Relaxed surfaces of LaNi2Zn3 (P6/mmm)

Miller indices refer to the conventional cell with roughly a = 8.9 Å, c = 4.2 Å. A slab's termination, or an adsorbate's site, needn't be the most stable one. Unless it was free, the lattice is the bulk crystal's, which may come from another functional.

A (20-21) slab with H added as an adsorbate (HLa18Ni36Zn54), relaxed in RPBE with the first 66 atoms held:
109
Lattice="12.5 0 0 5.7783 17.0559 0 0 0 24.3418" pbc="T T F"
Zn 9.777 12.036 6.599
Zn 8.64 14.926 6.603
Ni 12.156 12.441 7.233
Ni 10.656 16.252 7.242
Ni 3.017 3.953 7.296
Ni 14.041 7.689 7.29
La 13.503 15.18 7.517
La 4.321 6.621 7.551
Ni 16.45 16.342 7.635
Zn 6.375 1.111 7.686
Zn 5.416 3.549 7.694
Ni 7.301 7.796 7.664
Zn 15.519 9.621 7.692
La 12.129 9.656 7.735
Zn 14.557 12.066 7.685
La 2.954 1.213 7.765
Zn 9.198 1.213 8.033
Zn 7.538 5.383 8.049
Zn 16.673 13.923 8.039
Zn 13.672 5.384 8.11
Zn 5.817 9.716 8.061
Zn 8.664 9.818 8.117
Zn 6.317 15.78 8.125
Zn 12.032 1.293 8.209
Zn 9.673 7.273 8.21
Zn 10.456 13.972 8.284
La 10.703 4.223 8.561
La 7.284 12.724 8.579
Ni 7.653 3.009 8.77
Ni 4.278 11.543 8.781
Ni 1.083 3.054 9.029
Ni 12.015 7.032 9.021
Ni 10.225 11.539 9.051
Ni 8.628 15.591 9.058
Zn 3.368 4.2 9.614
Zn 14.47 7.755 9.604
Zn 12.533 12.707 9.569
Zn 11.105 16.316 9.581
Ni 7.629 0.306 9.798
Ni 5.778 4.99 9.824
Ni 4.259 8.817 9.834
Ni 14.92 13.511 9.807
Ni 1.113 0.424 10.05
Ni 10.253 8.983 10.039
La 7.231 7.786 10.331
La 16.389 16.301 10.299
Zn 9.197 2.218 10.685
Zn 8.221 4.636 10.688
Zn 5.796 10.74 10.709
Zn 4.862 13.178 10.704
La 5.778 2.277 10.921
Zn 12.028 2.277 10.921
Zn 10.36 6.547 10.916
Zn 8.667 10.805 10.921
La 14.917 10.805 10.921
Zn 6.975 15.063 10.926
Zn 13.233 15.072 10.888
Zn 4.102 6.538 10.954
Zn 12.473 8.433 11.138
Zn 11.539 10.87 11.132
Zn 2.36 2.336 11.157
Zn 9.114 16.974 11.154
La 13.446 5.309 11.542
La 10.104 13.824 11.511
Ni 10.444 4.131 11.792
Ni 7.082 12.628 11.803
Ni 14.915 8.096 12.037
Ni 13.067 12.801 12.01
Ni 11.541 16.631 12.029
Ni 3.929 4.215 12.056
Zn 8.191 0.356 12.224
Zn 15.361 13.855 12.237
Zn 6.227 5.305 12.254
Zn 4.802 8.907 12.271
Ni 10.471 1.501 12.811
Ni 8.704 6.033 12.778
Ni 7.109 10.08 12.79
Ni 5.316 14.575 12.811
Ni 13.052 10.072 13.059
Ni 3.857 1.562 13.163
La 0.835 0.329 13.273
La 10.049 8.893 13.261
Zn 6.878 7.653 13.545
Zn 12.016 3.268 13.632
Zn 7.659 14.338 13.618
Zn 11.012 5.845 13.711
Zn 8.668 11.797 13.729
Zn 16.157 16.216 13.719
Zn 2.332 3.381 13.81
Zn 13.157 7.699 13.803
Zn 11.513 11.897 13.781
Zn 9.78 16.226 13.798
Zn 6.196 1.037 14.103
La 8.62 3.37 14.08
Zn 5.224 3.468 14.134
La 5.204 11.958 14.105
Ni 13.367 5.286 14.214
Zn 15.275 9.55 14.153
Zn 14.306 11.992 14.151
Ni 10.027 13.822 14.172
H 3.08 0.756 14.343
La 3.836 6.448 14.317
La 13.004 14.996 14.277
Ni 8.573 0.621 14.542
Ni 6.695 5.385 14.592
Ni 5.178 9.179 14.607
Ni 15.787 13.917 14.553
Zn 8.698 6.717 15.242
Zn 7.56 9.574 15.243

A (20-21) slab with NH2 added as an adsorbate (H2La18NNi36Zn54), relaxed in RPBE with the first 66 atoms held:
111
Lattice="12.5 0 0 5.7783 17.0559 0 0 0 24.3418" pbc="T T F"
Zn 9.777 12.036 6.599
Zn 8.64 14.926 6.603
Ni 12.156 12.441 7.233
Ni 10.656 16.252 7.242
Ni 3.017 3.953 7.296
Ni 14.041 7.689 7.29
La 13.503 15.18 7.517
La 4.321 6.621 7.551
Ni 16.45 16.342 7.635
Zn 6.375 1.111 7.686
Zn 5.416 3.549 7.694
Ni 7.301 7.796 7.664
Zn 15.519 9.621 7.692
La 12.129 9.656 7.735
Zn 14.557 12.066 7.685
La 2.954 1.213 7.765
Zn 9.198 1.213 8.033
Zn 7.538 5.383 8.049
Zn 16.673 13.923 8.039
Zn 13.672 5.384 8.11
Zn 5.817 9.716 8.061
Zn 8.664 9.818 8.117
Zn 6.317 15.78 8.125
Zn 12.032 1.293 8.209
Zn 9.673 7.273 8.21
Zn 10.456 13.972 8.284
La 10.703 4.223 8.561
La 7.284 12.724 8.579
Ni 7.653 3.009 8.77
Ni 4.278 11.543 8.781
Ni 1.083 3.054 9.029
Ni 12.015 7.032 9.021
Ni 10.225 11.539 9.051
Ni 8.628 15.591 9.058
Zn 3.368 4.2 9.614
Zn 14.47 7.755 9.604
Zn 12.533 12.707 9.569
Zn 11.105 16.316 9.581
Ni 7.629 0.306 9.798
Ni 5.778 4.99 9.824
Ni 4.259 8.817 9.834
Ni 14.92 13.511 9.807
Ni 1.113 0.424 10.05
Ni 10.253 8.983 10.039
La 7.231 7.786 10.331
La 16.389 16.301 10.299
Zn 9.197 2.218 10.685
Zn 8.221 4.636 10.688
Zn 5.796 10.74 10.709
Zn 4.862 13.178 10.704
La 5.778 2.277 10.921
Zn 12.028 2.277 10.921
Zn 10.36 6.547 10.916
Zn 8.667 10.805 10.921
La 14.917 10.805 10.921
Zn 6.975 15.063 10.926
Zn 13.233 15.072 10.888
Zn 4.102 6.538 10.954
Zn 12.473 8.433 11.138
Zn 11.539 10.87 11.132
Zn 2.36 2.336 11.157
Zn 9.114 16.974 11.154
La 13.446 5.309 11.542
La 10.104 13.824 11.511
Ni 10.444 4.131 11.792
Ni 7.082 12.628 11.803
Ni 3.925 4.248 12.046
Ni 14.916 8.098 12.033
Ni 13.086 12.761 11.988
Ni 11.562 16.6 12.009
Zn 15.345 13.867 12.232
Zn 8.195 0.36 12.26
Zn 6.226 5.298 12.261
Zn 4.805 8.899 12.272
Ni 10.408 1.534 12.836
Ni 8.708 6.03 12.779
Ni 7.115 10.072 12.79
Ni 5.33 14.574 12.811
Ni 3.867 1.554 13.077
Ni 13.059 10.069 13.059
La 0.869 0.335 13.276
La 10.06 8.896 13.263
Zn 6.876 7.638 13.544
Zn 12.016 3.258 13.634
Zn 7.666 14.337 13.634
Zn 11.019 5.848 13.711
Zn 8.677 11.795 13.726
Zn 16.175 16.222 13.671
Zn 2.352 3.355 13.82
Zn 13.164 7.69 13.803
Zn 11.53 11.907 13.786
Zn 9.807 16.23 13.792
Zn 6.167 1.072 13.949
La 8.611 3.402 14.104
La 5.222 11.929 14.111
Zn 14.332 11.991 14.134
Zn 5.187 3.456 14.161
Ni 13.373 5.272 14.209
Zn 15.28 9.539 14.153
Ni 10.039 13.818 14.177
La 3.834 6.426 14.321
Ni 15.869 13.886 14.521
La 13.042 14.998 14.467
Ni 8.594 0.57 14.64
Ni 6.695 5.364 14.603
Ni 5.182 9.157 14.611
Zn 8.69 6.725 15.245
Zn 7.568 9.553 15.245
N 13.726 16.686 16.232
H 7.268 0.157 16.789
H 14.519 16.51 16.858

A (20-21) slab with NH2 added as an adsorbate (H2La18NNi36Zn54), relaxed in RPBE with the first 66 atoms held:
111
Lattice="12.5 0 0 5.7783 17.0559 0 0 0 24.3418" pbc="T T F"
Zn 9.777 12.036 6.599
Zn 8.64 14.926 6.603
Ni 12.156 12.441 7.233
Ni 10.656 16.252 7.242
Ni 3.017 3.953 7.296
Ni 14.041 7.689 7.29
La 13.503 15.18 7.517
La 4.321 6.621 7.551
Ni 16.45 16.342 7.635
Zn 6.375 1.111 7.686
Zn 5.416 3.549 7.694
Ni 7.301 7.796 7.664
Zn 15.519 9.621 7.692
La 12.129 9.656 7.735
Zn 14.557 12.066 7.685
La 2.954 1.213 7.765
Zn 9.198 1.213 8.033
Zn 7.538 5.383 8.049
Zn 16.673 13.923 8.039
Zn 13.672 5.384 8.11
Zn 5.817 9.716 8.061
Zn 8.664 9.818 8.117
Zn 6.317 15.78 8.125
Zn 12.032 1.293 8.209
Zn 9.673 7.273 8.21
Zn 10.456 13.972 8.284
La 10.703 4.223 8.561
La 7.284 12.724 8.579
Ni 7.653 3.009 8.77
Ni 4.278 11.543 8.781
Ni 1.083 3.054 9.029
Ni 12.015 7.032 9.021
Ni 10.225 11.539 9.051
Ni 8.628 15.591 9.058
Zn 3.368 4.2 9.614
Zn 14.47 7.755 9.604
Zn 12.533 12.707 9.569
Zn 11.105 16.316 9.581
Ni 7.629 0.306 9.798
Ni 5.778 4.99 9.824
Ni 4.259 8.817 9.834
Ni 14.92 13.511 9.807
Ni 1.113 0.424 10.05
Ni 10.253 8.983 10.039
La 7.231 7.786 10.331
La 16.389 16.301 10.299
Zn 9.197 2.218 10.685
Zn 8.221 4.636 10.688
Zn 5.796 10.74 10.709
Zn 4.862 13.178 10.704
La 5.778 2.277 10.921
Zn 12.028 2.277 10.921
Zn 10.36 6.547 10.916
Zn 8.667 10.805 10.921
La 14.917 10.805 10.921
Zn 6.975 15.063 10.926
Zn 13.233 15.072 10.888
Zn 4.102 6.538 10.954
Zn 12.473 8.433 11.138
Zn 11.539 10.87 11.132
Zn 2.36 2.336 11.157
Zn 9.114 16.974 11.154
La 13.446 5.309 11.542
La 10.104 13.824 11.511
Ni 10.444 4.131 11.792
Ni 7.082 12.628 11.803
Ni 3.923 4.248 12.035
Ni 14.927 8.11 12.016
Ni 13.077 12.795 11.997
Ni 11.558 16.622 12.015
Zn 8.189 0.359 12.23
Zn 15.357 13.863 12.238
Zn 6.226 5.324 12.261
Zn 4.821 8.894 12.279
Ni 10.486 1.494 12.805
Ni 8.72 6.031 12.819
Ni 7.135 10.058 12.775
Ni 5.311 14.603 12.802
Ni 3.915 1.569 13.066
Ni 13.035 10.064 13.07
La 0.86 0.34 13.282
La 10.103 8.903 13.523
Zn 12.043 3.248 13.632
Zn 11.044 5.775 13.63
Zn 6.95 7.677 13.646
Zn 7.651 14.352 13.627
Zn 8.652 11.831 13.714
Zn 16.166 16.234 13.744
Zn 2.376 3.35 13.82
Zn 13.216 7.677 13.794
Zn 11.519 11.925 13.774
Zn 9.792 16.248 13.787
La 8.612 3.326 14.058
Zn 5.22 3.483 14.137
Zn 15.267 9.545 14.149
La 5.136 12.019 14.054
Zn 6.133 1.021 14.15
Ni 13.394 5.266 14.206
Zn 14.288 11.989 14.156
Ni 10.027 13.837 14.174
La 3.892 6.441 14.34
La 12.997 15.004 14.298
Ni 8.513 0.555 14.56
Ni 6.791 5.364 14.586
Ni 5.15 9.144 14.615
Ni 15.729 13.948 14.568
Zn 8.83 6.466 15.342
Zn 7.312 10.01 15.269
N 9.898 8.065 15.963
H 10.81 7.778 16.332
H 9.447 8.581 16.723

A (10-10) slab with H added as an adsorbate (HLa6Ni12Zn18), relaxed in RPBE with the first 22 atoms held:
37
Lattice="8.4987 0 0 0 9.1663 0 0 0 23.5783" pbc="T T F"
Zn 0 6.845 6.62
Zn 4.249 6.845 6.62
La 2.125 0.04 7.915
La 6.374 0.04 7.915
Ni 0 4.564 7.889
Ni 4.249 4.564 7.889
Zn 2.125 3.258 8.194
Zn 6.374 3.258 8.194
Zn 2.125 5.89 8.235
Zn 6.374 5.89 8.235
Ni 0 2.056 8.937
Ni 4.249 2.056 8.937
Ni 0 7.151 9.027
Ni 4.249 7.151 9.027
Zn 0 0.032 10.539
Zn 4.249 0.032 10.539
Zn 2.125 1.819 10.539
Zn 6.374 1.819 10.539
La 0 4.516 10.539
La 4.249 4.516 10.539
Zn 2.125 7.358 10.539
Zn 6.374 7.358 10.539
Ni 0 7.103 11.911
Ni 4.249 7.157 12.028
Ni 4.249 2.037 12.132
Ni 0 2.072 12.135
Zn 2.13 3.235 12.88
Zn 6.368 3.235 12.88
Zn 2.134 5.875 12.871
Zn 6.364 5.875 12.871
La 2.051 0 13.195
La 6.447 0 13.195
Ni 0 4.535 13.245
Ni 4.249 4.535 13.176
Zn 0 6.762 14.313
Zn 4.249 6.836 14.422
H 0 8.374 14.858

A (10-10) slab with H added as an adsorbate (HLa6Ni12Zn18), relaxed in RPBE with the first 22 atoms held:
37
Lattice="8.4987 0 0 0 9.1663 0 0 0 23.5783" pbc="T T F"
Zn 0 6.845 6.62
Zn 4.249 6.845 6.62
La 2.125 0.04 7.915
La 6.374 0.04 7.915
Ni 0 4.564 7.889
Ni 4.249 4.564 7.889
Zn 2.125 3.258 8.194
Zn 6.374 3.258 8.194
Zn 2.125 5.89 8.235
Zn 6.374 5.89 8.235
Ni 0 2.056 8.937
Ni 4.249 2.056 8.937
Ni 0 7.151 9.027
Ni 4.249 7.151 9.027
Zn 0 0.032 10.539
Zn 4.249 0.032 10.539
Zn 2.125 1.819 10.539
Zn 6.374 1.819 10.539
La 0 4.516 10.539
La 4.249 4.516 10.539
Zn 2.125 7.358 10.539
Zn 6.374 7.358 10.539
Ni 0 7.12 12.026
Ni 4.249 7.1 12.023
Ni 4.249 2.051 12.133
Ni 0 1.979 12.262
Zn 2.128 5.888 12.846
Zn 6.37 5.888 12.846
Zn 2.131 3.274 12.858
Zn 6.368 3.274 12.858
La 2.112 0.033 13.189
La 6.387 0.033 13.189
Ni 0 4.603 13.176
Ni 4.249 4.563 13.204
H 0 1.18 13.655
Zn 4.249 6.848 14.446
Zn 0 6.831 14.461

A (10-10) slab with H added as an adsorbate (HLa6Ni12Zn18), relaxed in RPBE with the first 22 atoms held:
37
Lattice="8.4987 0 0 0 9.1663 0 0 0 23.5783" pbc="T T F"
Zn 0 6.845 6.62
Zn 4.249 6.845 6.62
La 2.125 0.04 7.915
La 6.374 0.04 7.915
Ni 0 4.564 7.889
Ni 4.249 4.564 7.889
Zn 2.125 3.258 8.194
Zn 6.374 3.258 8.194
Zn 2.125 5.89 8.235
Zn 6.374 5.89 8.235
Ni 0 2.056 8.937
Ni 4.249 2.056 8.937
Ni 0 7.151 9.027
Ni 4.249 7.151 9.027
Zn 0 0.032 10.539
Zn 4.249 0.032 10.539
Zn 2.125 1.819 10.539
Zn 6.374 1.819 10.539
La 0 4.516 10.539
La 4.249 4.516 10.539
Zn 2.125 7.358 10.539
Zn 6.374 7.358 10.539
Ni 0 7.124 12.044
Ni 4.242 2.035 12.132
Ni 4.252 7.144 12.069
Ni 8.487 2.04 12.237
Zn 2.199 3.285 12.845
Zn 6.305 3.28 12.846
Zn 2.108 5.891 12.855
Zn 6.395 5.887 12.856
La 2.15 0.026 13.16
La 6.355 0.031 13.16
Ni 0.001 4.492 13.239
Ni 4.251 4.63 13.196
H 0.216 2.849 13.628
Zn 0 6.847 14.45
Zn 4.255 6.878 14.483

A (10-10) slab with NH2 added as an adsorbate (H2La6NNi12Zn18), relaxed in RPBE with the first 22 atoms held:
39
Lattice="8.4987 0 0 0 9.1663 0 0 0 23.5783" pbc="T T F"
Zn 0 6.845 6.62
Zn 4.249 6.845 6.62
La 2.125 0.04 7.915
La 6.374 0.04 7.915
Ni 0 4.564 7.889
Ni 4.249 4.564 7.889
Zn 2.125 3.258 8.194
Zn 6.374 3.258 8.194
Zn 2.125 5.89 8.235
Zn 6.374 5.89 8.235
Ni 0 2.056 8.937
Ni 4.249 2.056 8.937
Ni 0 7.151 9.027
Ni 4.249 7.151 9.027
Zn 0 0.032 10.539
Zn 4.249 0.032 10.539
Zn 2.125 1.819 10.539
Zn 6.374 1.819 10.539
La 0 4.516 10.539
La 4.249 4.516 10.539
Zn 2.125 7.358 10.539
Zn 6.374 7.358 10.539
Ni 0.007 7.154 12.006
Ni 0.009 2.066 12.126
Ni 4.279 2.05 12.131
Ni 4.254 7.156 12.068
Zn 2.152 5.852 12.805
Zn 2.151 3.229 12.876
Zn 6.384 3.255 12.879
Zn 6.416 5.893 12.881
La 6.29 0.047 13.113
Ni 0.025 4.519 13.219
Ni 4.27 4.552 13.186
La 2.044 9.156 13.266
Zn 0.048 6.699 14.402
Zn 4.448 6.8 14.469
N 0.948 8.195 15.442
H 0.295 8.735 16.02
H 1.611 7.787 16.11

A (10-10) slab with NH2 added as an adsorbate (H2La6NNi12Zn18), relaxed in RPBE with the first 22 atoms held:
39
Lattice="8.4987 0 0 0 9.1663 0 0 0 23.5783" pbc="T T F"
Zn 0 6.845 6.62
Zn 4.249 6.845 6.62
La 2.125 0.04 7.915
La 6.374 0.04 7.915
Ni 0 4.564 7.889
Ni 4.249 4.564 7.889
Zn 2.125 3.258 8.194
Zn 6.374 3.258 8.194
Zn 2.125 5.89 8.235
Zn 6.374 5.89 8.235
Ni 0 2.056 8.937
Ni 4.249 2.056 8.937
Ni 0 7.151 9.027
Ni 4.249 7.151 9.027
Zn 0 0.032 10.539
Zn 4.249 0.032 10.539
Zn 2.125 1.819 10.539
Zn 6.374 1.819 10.539
La 0 4.516 10.539
La 4.249 4.516 10.539
Zn 2.125 7.358 10.539
Zn 6.374 7.358 10.539
Ni 0 7.121 11.971
Ni 4.249 7.155 12.034
Ni 4.249 2.037 12.128
Ni 0 2.07 12.115
Zn 2.145 3.238 12.874
Zn 6.354 3.238 12.874
Zn 2.133 5.876 12.855
Zn 6.366 5.876 12.855
La 2.001 0.028 13.192
La 6.498 0.028 13.192
Ni 0 4.485 13.227
Ni 4.249 4.558 13.19
Zn 0 6.617 14.38
Zn 4.249 6.872 14.428
N 0 8.423 15.285
H 0.795 8.514 15.931
H 7.703 8.514 15.931

A (10-10) slab with NH2 added as an adsorbate (H2La6NNi12Zn18), relaxed in RPBE with the first 22 atoms held:
39
Lattice="8.4987 0 0 0 9.1663 0 0 0 23.5783" pbc="T T F"
Zn 0 6.845 6.62
Zn 4.249 6.845 6.62
La 2.125 0.04 7.915
La 6.374 0.04 7.915
Ni 0 4.564 7.889
Ni 4.249 4.564 7.889
Zn 2.125 3.258 8.194
Zn 6.374 3.258 8.194
Zn 2.125 5.89 8.235
Zn 6.374 5.89 8.235
Ni 0 2.056 8.937
Ni 4.249 2.056 8.937
Ni 0 7.151 9.027
Ni 4.249 7.151 9.027
Zn 0 0.032 10.539
Zn 4.249 0.032 10.539
Zn 2.125 1.819 10.539
Zn 6.374 1.819 10.539
La 0 4.516 10.539
La 4.249 4.516 10.539
Zn 2.125 7.358 10.539
Zn 6.374 7.358 10.539
Ni 0 2.117 12
Ni 4.249 7.12 12.005
Ni 4.249 2.067 12.085
Ni 0 7.166 12.072
Zn 2.159 3.255 12.839
Zn 6.339 3.255 12.839
Zn 2.126 5.886 12.858
Zn 6.373 5.886 12.858
Ni 0 4.409 13.178
Ni 4.249 4.557 13.195
La 1.938 0.069 13.315
La 6.56 0.069 13.315
Zn 0 6.489 14.435
Zn 4.249 6.866 14.394
N 0 0.527 14.906
H 0 1.525 15.153
H 0 0.011 15.794

A (10-10) slab with NH2 added as an adsorbate (H2La6NNi12Zn18), relaxed in RPBE with the first 22 atoms held:
39
Lattice="8.4987 0 0 0 9.1663 0 0 0 23.5783" pbc="T T F"
Zn 0 6.845 6.62
Zn 4.249 6.845 6.62
La 2.125 0.04 7.915
La 6.374 0.04 7.915
Ni 0 4.564 7.889
Ni 4.249 4.564 7.889
Zn 2.125 3.258 8.194
Zn 6.374 3.258 8.194
Zn 2.125 5.89 8.235
Zn 6.374 5.89 8.235
Ni 0 2.056 8.937
Ni 4.249 2.056 8.937
Ni 0 7.151 9.027
Ni 4.249 7.151 9.027
Zn 0 0.032 10.539
Zn 4.249 0.032 10.539
Zn 2.125 1.819 10.539
Zn 6.374 1.819 10.539
La 0 4.516 10.539
La 4.249 4.516 10.539
Zn 2.125 7.358 10.539
Zn 6.374 7.358 10.539
Ni 0.003 7.16 12.037
Ni 4.247 7.16 12.037
Ni 4.269 2.069 12.119
Ni 8.479 2.069 12.119
Zn 2.125 5.826 12.75
Zn 2.125 3.208 12.88
Zn 6.374 3.277 12.877
Zn 6.374 5.91 12.901
La 6.374 0.073 13.123
Ni 0.01 4.551 13.193
Ni 4.239 4.551 13.193
La 2.125 9.057 13.256
Zn 4.349 6.86 14.44
Zn 8.4 6.86 14.44
N 2.125 7.63 15.359
H 2.125 6.675 15.735
H 2.125 8.218 16.206
